Relaxed structures from a DFT study of a stack of α-In2Se3-type Ga2Se3 (fourfold side down), α-In2Se3-type Ga2Se3 (fourfold side up) and α-In2Se3-type Ga2Se3 (fourfold side down) (bottom to top) in AbBcA BcAaB AbBcA stacking; sites lettered from the bottom, anions in capitals

They can include metastable forms, forms that only their symmetry keeps from distorting, and reference structures, such as a clean host or a free molecule. Many lattices were held, and may come from another functional.

A free-standing sheet (6 Ga and 9 Se atoms), relaxed in r2SCAN+rVV10:
15
Lattice="3.2704 -1.8882 0 3.2704 1.8882 0 0 0 40" pbc="T T F"
Se 0 0 7.34
Ga 2.18 0 8.472
Se 2.18 0 10.796
Ga 4.361 0 12.396
Se 0 0 13.63
Se 2.18 0 16.815
Ga 4.361 0 18.049
Se 0 0 19.647
Ga 0 0 21.971
Se 2.18 0 23.102
Se 0 0 26.413
Ga 2.18 0 27.544
Se 2.18 0 29.867
Ga 4.361 0 31.467
Se 0 0 32.7

A free-standing sheet (6 Ga and 9 Se atoms), relaxed in rev-vdW-DF2:
15
Lattice="3.2977 -1.9039 0 3.2977 1.9039 0 0 0 40" pbc="T T F"
Se 0 0 7.349
Ga 2.198 0 8.503
Se 2.198 0 10.857
Ga 4.397 0 12.457
Se 0 0 13.715
Se 2.198 0 16.741
Ga 4.397 0 17.999
Se 0 0 19.598
Ga 0 0 21.953
Se 2.198 0 23.109
Se 0 0 26.361
Ga 2.198 0 27.517
Se 2.198 0 29.87
Ga 4.397 0 31.471
Se 0 0 32.725

A free-standing sheet (6 Ga and 9 Se atoms), relaxed in optB86b-vdW:
15
Lattice="3.2911 -1.9001 0 3.2911 1.9001 0 0 0 40" pbc="T T F"
Se 0 0 7.347
Ga 2.194 0 8.503
Se 2.194 0 10.855
Ga 4.388 0 12.454
Se 0 0 13.711
Se 2.194 0 16.746
Ga 4.388 0 18.004
Se 0 0 19.603
Ga 0 0 21.955
Se 2.194 0 23.112
Se 0 0 26.361
Ga 2.194 0 27.518
Se 2.194 0 29.869
Ga 4.388 0 31.468
Se 0 0 32.723

A free-standing sheet (6 Ga and 9 Se atoms), relaxed in LDA:
15
Lattice="3.2352 -1.8678 0 3.2352 1.8678 0 0 0 40" pbc="T T F"
Se 0 0 7.624
Ga 2.157 0 8.761
Se 2.157 0 11.08
Ga 4.314 0 12.645
Se 0 0 13.887
Se 2.157 0 16.788
Ga 4.314 0 18.03
Se 0 0 19.595
Ga 0 0 21.914
Se 2.157 0 23.053
Se 0 0 26.194
Ga 2.157 0 27.333
Se 2.157 0 29.651
Ga 4.314 0 31.217
Se 0 0 32.454
